Relaxed surfaces of TcSn3HfHg3Ag8Te8Se8 (C2)

Miller indices refer to the conventional cell with roughly a = 12.3 Å, b = 12.4 Å, c = 12.6 Å, beta = 90.9°. A slab's termination, or an adsorbate's site, needn't be the most stable one. Unless it was free, the lattice is the bulk crystal's, which may come from another functional.

A (20-1) slab (16 Ag, 2 Hf, 6 Hg, 16 Se, 6 Sn, 2 Tc and 16 Te atoms, net moment 3.3 μB), relaxed in r2SCAN+rVV10 with the first 27 atoms held:
64
Lattice="12.3874 0 0 6.1937 13.8074 0 0 0 27.9057" pbc="T T F"
Se 10.662 13.245 11.535
Sn 2.795 4.234 12.256
Sn 8.989 4.325 12.276
Hf 5.811 11.183 12.266
Sn 11.991 11.183 12.266
Se 1.419 2.212 13.04
Se 10.662 9.121 12.997
Se 7.659 2.255 13.08
Se 4.425 9.336 13.214
Ag 9.358 0.19 13.36
Ag 12.388 7.168 13.42
Ag 6.078 7.317 13.368
Ag 3.192 0.334 13.623
Te 4.591 5.071 14.217
Te 7.473 12.162 14.255
Te 13.618 12.185 14.294
Te 10.617 5.233 14.35
Hg 8.755 9.781 14.826
Tc 6.148 2.967 15.056
Hg 12.108 2.967 15.056
Hg 14.948 9.961 15.286
Te 10.617 0.702 15.761
Te 7.425 7.557 15.818
Te 4.591 0.864 15.895
Te 13.667 7.581 15.857
Ag 3.192 5.601 16.488
Ag 9.358 5.744 16.751
Se 13.728 5.37 7.787
Te 0.877 0.652 8.215
Te 5.069 8.596 9.039
Ag 1.525 3.138 9.078
Te 11.418 8.006 9.223
Tc 12.558 5.807 9.664
Te 13.215 10.212 9.938
Hg 8.796 13.435 9.857
Te 4.333 3.5 10.028
Te 7.231 10.099 10.034
Hg 5.35 6.085 10.079
Te 10.931 3.846 10.18
Ag 12.467 1.377 10.87
Ag 9.229 8.39 10.95
Ag 15.453 9.047 10.995
Se 16.968 13.115 11.369
Se 7.669 6.37 11.501
Se 13.994 6.49 11.461
Ag 5.23 1.996 12.225
Ag 5.402 11.993 15.973
Se 7.907 3.483 16.718
Ag 12.217 12.28 16.783
Se 13.931 3.466 17.091
Se 10.462 10.348 17.067
Ag 5.802 4.829 17.246
Se 16.616 10.281 17.385
Sn 3.951 2.752 17.922
Hf 11.89 8.503 17.871
Ag 12.577 5.376 17.969
Sn 9.208 1.543 18.19
Sn 6.353 8.825 18.193
Ag 14.448 11.342 18.523
Se 13.488 13.677 18.597
Hg 15.012 7.567 18.772
Se 4.931 6.536 18.912
Se 10.59 6.607 18.861
Te 13.392 9.288 20.063

A (20-1) slab (16 Ag, 2 Hf, 6 Hg, 16 Se, 6 Sn, 2 Tc and 16 Te atoms, net moment 0.1 μB), relaxed in r2SCAN+rVV10 with the first 32 atoms held:
64
Lattice="12.3874 0 0 6.1937 13.8074 0 0 0 29.4938" pbc="T T F"
Ag 9.386 8.225 12.497
Ag 6.194 1.391 12.7
Ag 12.272 1.242 12.752
Ag 15.552 8.369 12.76
Se 16.812 13.03 12.906
Se 13.853 6.304 13.04
Se 7.612 6.346 13.08
Se 10.662 13.245 13.123
Sn 2.795 4.234 13.844
Sn 8.989 4.325 13.864
Hf 5.811 11.183 13.854
Sn 11.991 11.183 13.854
Se 1.419 2.212 14.628
Se 10.662 9.121 14.585
Se 7.659 2.255 14.668
Se 4.425 9.336 14.803
Ag 9.358 0.19 14.948
Ag 12.388 7.168 15.009
Ag 6.078 7.317 14.956
Ag 3.192 0.334 15.212
Te 4.591 5.071 15.805
Te 7.473 12.162 15.843
Te 10.617 5.233 15.938
Te 13.618 12.185 15.882
Hg 8.755 9.781 16.414
Tc 6.148 2.967 16.644
Hg 12.108 2.967 16.644
Hg 14.948 9.961 16.874
Te 10.617 0.702 17.349
Te 7.425 7.557 17.406
Te 13.667 7.581 17.445
Te 4.591 0.864 17.483
Se 13.324 8.235 7.426
Sn 14.99 6.465 8.024
Se 13.354 4.786 9.606
Ag 13.182 9.111 9.746
Te 0.82 0.589 10.094
Te 4.161 8.04 10.052
Te 11.06 7.473 10.507
Ag 2.26 2.732 10.598
Ag 16.836 10.578 11.339
Tc 12.18 5.484 11.448
Hg 5.438 6.177 11.518
Hg 8.446 12.791 11.673
Te 10.602 3.4 11.796
Te 4.557 3.481 11.762
Te 7.341 10.154 11.8
Te 13.832 10.556 11.864
Ag 5.445 11.995 17.586
Ag 3.61 6.3 18.076
Se 7.513 3.588 18.336
Ag 9.634 6.351 18.324
Ag 12.121 12.27 18.3
Se 10.444 10.298 18.663
Se 16.649 10.286 18.961
Hf 11.977 8.514 19.509
Sn 9.027 1.623 19.622
Sn 6.313 8.718 19.825
Ag 14.427 11.313 20.01
Se 13.458 13.664 20.09
Se 4.896 6.394 20.283
Se 11.063 6.421 20.362
Hg 15.291 7.735 20.927
Te 13.411 9.404 21.751

A (001) slab (16 Ag, 2 Hf, 6 Hg, 16 Se, 6 Sn, 2 Tc and 16 Te atoms), relaxed in r2SCAN+rVV10 with the first 24 atoms held:
64
Lattice="12.3323 0 0 0 12.3874 0 0 0 27.4946" pbc="T T F"
Se 7.814 1.419 12.034
Se 1.63 1.465 11.979
Te 4.657 4.591 12.039
Se 1.648 7.612 12.034
Se 7.796 7.659 11.979
Te 10.823 10.785 12.039
Te 10.875 4.423 12.243
Te 4.708 10.617 12.243
Ag 6.486 3.192 13.486
Ag 0.32 9.386 13.486
Ag 3.043 0 13.598
Ag 9.21 6.194 13.598
Ag 0.497 3.165 13.728
Ag 2.933 6.078 13.711
Ag 6.664 9.358 13.728
Ag 9.099 12.272 13.711
Te 11.213 1.231 14.971
Te 5.073 1.279 15.008
Te 5.047 7.425 14.971
Te 11.239 7.473 15.008
Se 7.995 4.468 15.185
Se 1.829 10.662 15.185
Se 1.934 4.425 15.473
Se 8.1 10.619 15.473
Te 1.679 4.501 8.622
Te 7.848 10.584 8.605
Se 4.612 1.331 8.914
Se 10.921 7.632 8.872
Te 8.233 4.856 9.128
Se 11.124 1.25 9.242
Te 1.348 10.967 9.223
Se 5.274 7.248 9.308
Ag 6.099 3.314 9.382
Sn 9.381 9.024 10.24
Sn 3.108 2.891 10.263
Hg 0.063 5.978 10.345
Sn 3.223 8.963 10.424
Hg 6.265 11.986 10.363
Sn 9.457 2.74 10.588
Tc 0.068 0.047 10.748
Tc 6.492 6.007 10.712
Hg 9.475 2.772 16.677
Hg 3.458 8.899 16.708
Ag 3.224 0.372 16.801
Hf 0.379 5.9 16.795
Sn 7.055 6.364 16.789
Hf 6.498 12.046 16.76
Sn 0.38 12.158 16.761
Ag 0.269 2.789 17.033
Ag 6.262 2.83 16.988
Ag 3.651 5.862 17.074
Ag 0.135 8.934 17.149
Hg 9.794 7.69 17.41
Ag 9.142 11.028 18.037
Se 11.053 4.665 18.155
Se 4.729 10.831 18.164
Hg 3.708 3.246 18.429
Te 8.019 1.193 18.547
Se 5.647 4.886 18.638
Te 1.857 7.381 18.651
Se 11.669 10.932 18.652
Ag 6.823 9.612 18.779
Te 1.823 1.447 18.937
Te 9.009 8.609 19.805

A (021) slab (16 Ag, 2 Hf, 6 Hg, 16 Se, 6 Sn, 2 Tc and 16 Te atoms, net moment 2.1 μB), relaxed in r2SCAN+rVV10 with the first 27 atoms held:
64
Lattice="12.3323 0 0 5.8763 13.9455 0 0 0 27.362" pbc="T T F"
Se 10.688 0.83 11.375
Se 4.627 0.591 11.542
Se 13.69 7.598 11.578
Sn 6.166 2.575 12.042
Hf 12.332 2.581 12.054
Sn 15.26 9.549 12.147
Sn 9.115 9.63 12.107
Te 4.757 4.883 12.714
Te 10.949 4.871 12.774
Te 7.624 11.881 12.808
Te 13.842 11.773 13.049
Ag 15.566 13.931 13.639
Ag 12.363 7.084 13.812
Ag 9.289 13.881 13.793
Ag 6.374 6.856 13.894
Te 7.575 1.712 14.286
Te 1.384 1.767 14.313
Te 4.419 8.745 14.363
Te 10.533 9.002 14.423
Hg 2.913 4.049 14.612
Hg 9.419 3.728 14.771
Hg 6.021 10.975 14.922
Tc 12.187 11.079 15.131
Se 13.871 6.129 15.71
Se 7.81 5.852 15.799
Se 10.703 13.081 15.825
Se 16.851 13.11 15.758
Te 7.674 8.594 7.971
Hg 10.672 1.996 8.064
Te 7.001 13.351 8.074
Te 10.354 6.318 8.279
Te 5.353 5.897 9.209
Ag 7.161 10.915 9.235
Ag 11.712 4.286 9.413
Hg 2.812 0.519 9.746
Se 7.179 3.674 9.942
Hg 11.653 7.994 9.912
Tc 6.159 8.151 9.862
Se 4.588 9.978 10.11
Se 10.454 10.44 10.109
Se 1.588 3.29 10.242
Ag 9.211 5.223 10.596
Ag 6.067 13.025 10.744
Ag 2.897 5.596 10.786
Se 7.702 7.468 11.607
Ag 11.587 12.144 11.663
Ag 11.442 1.657 15.764
Ag 14.872 8.538 16.393
Ag 6.041 1.621 16.671
Ag 6.882 8.133 16.894
Se 4.203 3.41 16.959
Sn 11.794 5.675 17.045
Se 13.525 10.628 17.041
Se 7.406 10.629 17.149
Sn 9.989 10.767 17.213
Se 10.632 3.429 17.346
Hf 5.816 5.294 17.419
Sn 15.431 12.407 17.84
Te 4.486 7.592 18.149
Ag 8.176 3.191 18.307
Te 7.771 0.513 18.487
Te 10.894 7.699 18.49
Ag 8.595 6.287 18.56
Te 6.781 4.842 19.933

A (201) slab (16 Ag, 2 Hf, 6 Hg, 16 Se, 6 Sn, 2 Tc and 16 Te atoms, net moment 0.1 μB), relaxed in r2SCAN+rVV10 with the first 26 atoms held:
64
Lattice="12.3874 0 0 6.1937 14.0639 0 0 0 27.9688" pbc="T T F"
Te 4.423 4.798 12.436
Te 10.785 5.002 12.389
Te 7.425 11.845 12.509
Te 13.667 11.89 12.514
Hf 5.811 0 12.948
Sn 11.991 0 12.948
Sn 8.989 7.067 12.918
Sn 15.182 6.997 12.978
Te 1.231 2.219 13.388
Te 7.473 2.174 13.382
Te 4.591 9.062 13.508
Te 10.617 9.266 13.46
Ag 6.194 4.358 14.538
Ag 15.58 11.187 14.469
Ag 9.358 11.483 14.516
Ag 12.272 4.309 14.688
Se 16.856 13.389 15.029
Se 10.619 13.693 14.991
Se 7.659 6.446 15.05
Se 13.806 6.388 15.059
Hg 8.755 1.178 15.619
Tc 6.148 8.447 15.687
Hg 12.108 8.447 15.687
Hg 2.561 1.652 15.756
Se 7.659 10.449 16.324
Se 13.806 10.506 16.315
Te 11.051 6.123 8.18
Sn 10.148 3.395 8.377
Se 10.891 10.733 8.983
Hg 13.875 13.221 9.102
Se 7.639 3.615 9.191
Se 13.863 4.061 9.663
Ag 10.53 8.301 9.706
Ag 12.073 2.467 10.338
Ag 6.77 1.515 10.399
Tc 12.331 5.686 10.379
Se 7.97 7.6 10.565
Hg 9.289 11.75 10.565
Hg 6.491 5.404 10.781
Se 4.456 0.455 10.877
Se 10.61 0.48 10.851
Se 13.555 7.612 10.883
Ag 12.136 10.058 11.202
Ag 9.282 2.792 11.3
Ag 3.067 2.615 11.351
Ag 6.635 9.346 11.779
Se 10.107 3.635 15.844
Se 4.399 3.553 16.254
Ag 12.821 12.922 16.291
Ag 5.327 11.329 16.748
Ag 2.671 5.266 17.108
Te 4.798 7.332 17.451
Ag 8.663 4.722 17.778
Hf 11.645 3.876 17.912
Te 11.138 6.924 17.893
Te 7.4 0.875 18.013
Te 0.829 1.551 17.962
Ag 10.343 0.993 18.313
Sn 15.141 10 18.541
Sn 5.267 2.89 18.651
Te 6.477 5.603 19.015
Te 16.585 12.33 18.978
Te 13.378 5.861 19.137
Se 10.07 3.311 19.69
